Relaxed structures: P4/mmm TiAl(001) on P-3m1 Ta2C(01-11)

9 cells of TiAl(001) on 4 of Ta2C(01-11), with [120] along [2-1-10]; the film is strained by +2.0% and −3.5% in the plane and +0.8% along its normal. The learned potential PET-MAD placed the film on the substrate, for up to three pairs of terminations. DFT then relaxed up to 6 Å on each side of the interface, with the rest of the substrate held and the rest of the film rigid, and the same atoms of each slab alone.

The interface (27 Al, 20 C, 40 Ta and 27 Ti atoms), relaxed in r2SCAN+rVV10:
114
Lattice="6.2052 0 0 3.1026 11.2384 0 0 0 35.84" pbc="T T F"
Ta 3.105 1.061 7.029
Ta 6.207 1.061 7.029
C 3.103 5.227 6.987
C 6.206 5.227 6.987
Ta 4.656 6.681 7.029
Ta 7.759 6.681 7.029
C 4.655 10.846 6.987
C 7.757 10.846 6.987
Ta 1.551 3.74 7.288
Ta 4.654 3.74 7.288
Ta 3.102 9.359 7.288
Ta 6.205 9.359 7.288
Ta 3.103 5.383 9.29
Ta 6.205 5.383 9.29
Ta 4.654 11.002 9.29
Ta 7.757 11.002 9.29
C 1.551 3.861 9.407
C 4.654 3.861 9.407
C 3.103 9.48 9.407
C 6.205 9.48 9.407
Ta 3.101 2.329 9.586
Ta 6.204 2.329 9.586
Ta 4.652 7.948 9.586
Ta 7.755 7.948 9.586
Ta 1.551 4.098 11.591
Ta 4.654 4.098 11.591
Ta 3.103 9.717 11.591
Ta 6.205 9.717 11.591
C 3.103 2.57 11.779
C 6.205 2.57 11.779
C 4.654 8.189 11.779
C 7.757 8.189 11.779
Ta 1.551 1.042 11.967
Ta 4.654 1.042 11.967
Ta 3.103 6.661 11.967
Ta 6.205 6.661 11.967
Ta 3.102 2.812 13.942
Ta 4.67 8.437 13.947
Ta 6.186 2.803 13.952
Ta 7.756 8.426 13.952
C 1.544 1.281 14.148
C 3.105 6.9 14.128
C 6.213 6.895 14.133
C 4.648 1.276 14.154
Ta 1.562 5.382 14.307
Ta 4.657 5.383 14.273
Ta 6.199 11.012 14.347
Ta 3.104 11.007 14.366
Ta 1.518 1.538 16.314
Ta 6.237 7.035 16.313
Ta 3.175 7.115 16.281
Ta 4.606 1.432 16.351
Ta 6.103 4.016 16.514
Ta 3.06 4.102 16.542
C 4.646 5.56 16.474
Ta 7.766 9.569 16.545
C 7.738 5.557 16.642
Ta 4.725 9.679 16.567
C 6.205 11.193 16.659
C 3.101 11.189 16.909
Ti 4.669 5.627 18.638
Ti 1.988 6.867 18.697
Ti 1.914 0.434 18.799
Ti 5.972 1.875 18.759
Ti 7.303 4.327 18.811
Ti 5.875 8.298 18.822
Ti 3.356 9.349 18.846
Ti 7.376 10.826 18.812
Ti 3.501 2.902 18.864
Al 5.266 3.759 20.814
Al 2.82 4.987 20.795
Al 6.514 6.24 20.787
Al 4.055 7.452 20.797
Al 7.845 8.738 20.847
Al 0.007 0.003 20.894
Al 3.845 1.223 20.912
Al 1.463 2.455 20.86
Al 5.467 9.997 20.892
Ti 1.903 0.61 22.917
Ti 5.719 1.874 22.909
Ti 3.311 3.121 22.872
Ti 7.091 4.368 22.863
Ti 4.66 5.613 22.879
Ti 2.231 6.844 22.882
Ti 6.015 8.093 22.877
Ti 3.597 9.332 22.884
Ti 7.415 10.6 22.917
Al 3.798 1.236 24.924
Al 1.385 2.485 24.924
Al 5.177 3.733 24.924
Al 2.764 4.982 24.924
Al 6.556 6.231 24.924
Al 4.143 7.479 24.924
Al 7.935 8.728 24.924
Al 5.521 9.977 24.924
Al 3.108 11.226 24.924
Ti 1.903 0.612 26.978
Ti 5.695 1.86 26.978
Ti 3.282 3.109 26.978
Ti 7.074 4.358 26.978
Ti 4.661 5.606 26.978
Ti 2.247 6.855 26.978
Ti 6.04 8.104 26.978
Ti 3.626 9.353 26.978
Ti 7.418 10.601 26.978
Al 3.796 1.236 28.927
Al 1.383 2.485 28.927
Al 5.175 3.734 28.927
Al 2.762 4.983 28.927
Al 6.554 6.231 28.927
Al 4.141 7.48 28.927
Al 7.933 8.729 28.927
Al 5.52 9.977 28.927
Al 3.107 11.226 28.927

The strained slab of P4/mmm TiAl(001) alone (27 Al and 27 Ti atoms), relaxed in r2SCAN+rVV10:
54
Lattice="6.2052 0 0 3.1026 11.2384 0 0 0 23.04" pbc="T T F"
Ti 1.896 0.594 6.482
Ti 5.686 1.845 6.482
Ti 3.274 3.093 6.483
Ti 7.067 4.341 6.483
Ti 4.653 5.59 6.483
Ti 2.24 6.839 6.483
Ti 6.032 8.087 6.483
Ti 3.62 9.335 6.483
Ti 7.411 10.585 6.482
Al 3.791 1.219 8.437
Al 1.378 2.468 8.437
Al 5.17 3.717 8.437
Al 2.757 4.966 8.437
Al 6.55 6.214 8.437
Al 4.136 7.463 8.437
Al 7.929 8.712 8.437
Al 5.515 9.96 8.437
Al 3.102 11.209 8.436
Ti 1.896 0.595 10.495
Ti 5.688 1.844 10.495
Ti 3.274 3.092 10.495
Ti 7.067 4.341 10.495
Ti 4.653 5.59 10.495
Ti 2.24 6.839 10.495
Ti 6.032 8.087 10.495
Ti 3.619 9.336 10.495
Ti 7.411 10.585 10.495
Al 3.792 1.219 12.518
Al 1.379 2.468 12.518
Al 5.171 3.717 12.518
Al 2.758 4.965 12.518
Al 6.55 6.214 12.518
Al 4.137 7.463 12.518
Al 7.929 8.711 12.518
Al 5.516 9.96 12.518
Al 3.103 11.209 12.518
Ti 1.897 0.595 14.573
Ti 5.689 1.844 14.573
Ti 3.276 3.092 14.573
Ti 7.068 4.341 14.573
Ti 4.655 5.59 14.573
Ti 2.242 6.838 14.573
Ti 6.034 8.087 14.573
Ti 3.62 9.336 14.573
Ti 7.413 10.585 14.573
Al 3.79 1.22 16.521
Al 1.377 2.468 16.521
Al 5.169 3.717 16.521
Al 2.756 4.966 16.521
Al 6.548 6.215 16.521
Al 4.135 7.463 16.521
Al 7.927 8.712 16.521
Al 5.514 9.961 16.521
Al 3.101 11.21 16.521

The interface (27 Al, 20 C, 40 Ta and 27 Ti atoms), relaxed in r2SCAN+rVV10:
114
Lattice="6.2052 0 0 3.1026 11.2384 0 0 0 35.84" pbc="T T F"
C 3.103 5.227 6.946
C 6.206 5.227 6.946
C 4.655 10.846 6.946
C 7.757 10.846 6.946
Ta 3.105 1.061 6.988
Ta 6.207 1.061 6.988
Ta 4.656 6.681 6.988
Ta 7.759 6.681 6.988
Ta 1.551 3.74 7.247
Ta 4.654 3.74 7.247
Ta 3.102 9.359 7.247
Ta 6.205 9.359 7.247
Ta 3.103 5.383 9.249
Ta 6.205 5.383 9.249
Ta 4.654 11.002 9.249
Ta 7.757 11.002 9.249
C 1.551 3.861 9.366
C 4.654 3.861 9.366
C 3.103 9.48 9.366
C 6.205 9.48 9.366
Ta 3.101 2.329 9.545
Ta 6.204 2.329 9.545
Ta 4.652 7.948 9.545
Ta 7.755 7.948 9.545
Ta 1.551 4.098 11.55
Ta 4.654 4.098 11.55
Ta 3.103 9.717 11.55
Ta 6.205 9.717 11.55
C 3.103 2.57 11.738
C 6.205 2.57 11.738
C 4.654 8.189 11.738
C 7.757 8.189 11.738
Ta 1.551 1.042 11.926
Ta 4.654 1.042 11.926
Ta 3.103 6.661 11.926
Ta 6.205 6.661 11.926
Ta 3.103 2.786 13.925
Ta 6.2 2.799 13.946
Ta 4.654 8.422 13.917
Ta 7.767 8.424 13.918
C 1.553 1.26 14.116
C 4.659 1.266 14.138
C 3.106 6.879 14.097
C 6.209 6.883 14.106
Ta 1.55 5.356 14.25
Ta 6.22 10.978 14.245
Ta 4.665 5.362 14.254
Ta 3.105 10.977 14.255
Ta 1.533 1.377 16.294
Ta 3.122 7.008 16.251
Ta 6.259 7.077 16.256
Ta 4.646 1.428 16.373
C 6.211 11.125 16.412
Ta 3.025 3.985 16.508
C 1.548 5.529 16.494
C 4.627 5.546 16.484
C 3.139 11.132 16.492
Ta 6.14 4.087 16.593
Ta 4.711 9.598 16.556
Ta 7.815 9.684 16.564
Al 1.634 5.463 18.602
Al 5.104 6.535 18.683
Al 2.783 1.669 18.793
Al 6.464 2.517 18.753
Al 2.892 8.132 18.754
Al 6.479 8.948 18.799
Al 4.932 0.183 18.928
Al 4.181 3.943 18.873
Al 4.328 10.526 19.01
Ti 5.913 4.665 20.676
Ti 3.44 6.016 20.72
Ti 2.174 3.506 20.767
Ti 7.165 7.178 20.775
Ti 0.757 0.992 20.918
Ti 4.524 2.139 20.91
Ti 4.777 8.466 20.903
Ti 8.562 9.697 20.885
Ti 6.19 10.936 20.998
Al 5.013 0.326 22.933
Al 2.613 1.624 22.921
Al 6.412 2.876 22.886
Al 3.99 4.11 22.859
Al 1.563 5.33 22.857
Al 5.342 6.541 22.863
Al 2.908 7.79 22.886
Al 6.707 9.027 22.917
Al 4.298 10.312 22.931
Ti 0.696 0.956 24.927
Ti 4.489 2.205 24.927
Ti 2.075 3.453 24.927
Ti 5.867 4.702 24.927
Ti 3.454 5.951 24.927
Ti 7.246 7.2 24.927
Ti 4.833 8.448 24.927
Ti 8.625 9.697 24.927
Ti 6.212 10.946 24.927
Al 5.004 0.334 26.958
Al 2.591 1.583 26.958
Al 6.383 2.832 26.958
Al 3.97 4.08 26.958
Al 1.557 5.329 26.958
Al 5.349 6.578 26.958
Al 2.936 7.826 26.958
Al 6.728 9.075 26.958
Al 4.314 10.324 26.958
Ti 0.692 0.956 28.899
Ti 4.484 2.204 28.899
Ti 2.071 3.453 28.899
Ti 5.864 4.702 28.899
Ti 3.45 5.95 28.899
Ti 7.242 7.199 28.899
Ti 4.829 8.448 28.899
Ti 8.621 9.697 28.899
Ti 6.208 10.945 28.899

The strained slab of P4/mmm TiAl(001) alone (27 Al and 27 Ti atoms), relaxed in r2SCAN+rVV10:
54
Lattice="6.2052 0 0 3.1026 11.2384 0 0 0 23.04" pbc="T T F"
Al 5.016 0.277 6.528
Al 2.603 1.525 6.528
Al 6.395 2.774 6.528
Al 3.981 4.023 6.528
Al 1.568 5.271 6.528
Al 5.36 6.52 6.528
Al 2.947 7.769 6.528
Al 6.739 9.018 6.528
Al 4.326 10.266 6.528
Ti 0.707 0.901 8.442
Ti 4.499 2.15 8.442
Ti 2.085 3.398 8.442
Ti 5.878 4.647 8.442
Ti 3.464 5.896 8.442
Ti 7.256 7.145 8.442
Ti 4.843 8.393 8.442
Ti 8.635 9.642 8.442
Ti 6.222 10.891 8.442
Al 5.016 0.277 10.521
Al 2.603 1.525 10.521
Al 6.395 2.774 10.521
Al 3.982 4.023 10.521
Al 1.569 5.271 10.521
Al 5.361 6.52 10.521
Al 2.948 7.769 10.521
Al 6.74 9.018 10.521
Al 4.327 10.266 10.521
Ti 0.708 0.901 12.546
Ti 4.5 2.149 12.546
Ti 2.086 3.398 12.546
Ti 5.879 4.647 12.546
Ti 3.465 5.896 12.546
Ti 7.258 7.144 12.546
Ti 4.844 8.393 12.546
Ti 8.636 9.642 12.546
Ti 6.223 10.89 12.546
Al 5.015 0.279 14.577
Al 2.602 1.527 14.577
Al 6.394 2.776 14.577
Al 3.981 4.025 14.577
Al 1.568 5.274 14.577
Al 5.36 6.522 14.577
Al 2.947 7.771 14.577
Al 6.739 9.02 14.577
Al 4.325 10.268 14.577
Ti 0.704 0.9 16.517
Ti 4.496 2.149 16.517
Ti 2.083 3.398 16.517
Ti 5.875 4.646 16.517
Ti 3.461 5.895 16.517
Ti 7.254 7.144 16.517
Ti 4.84 8.393 16.517
Ti 8.632 9.641 16.517
Ti 6.219 10.89 16.517
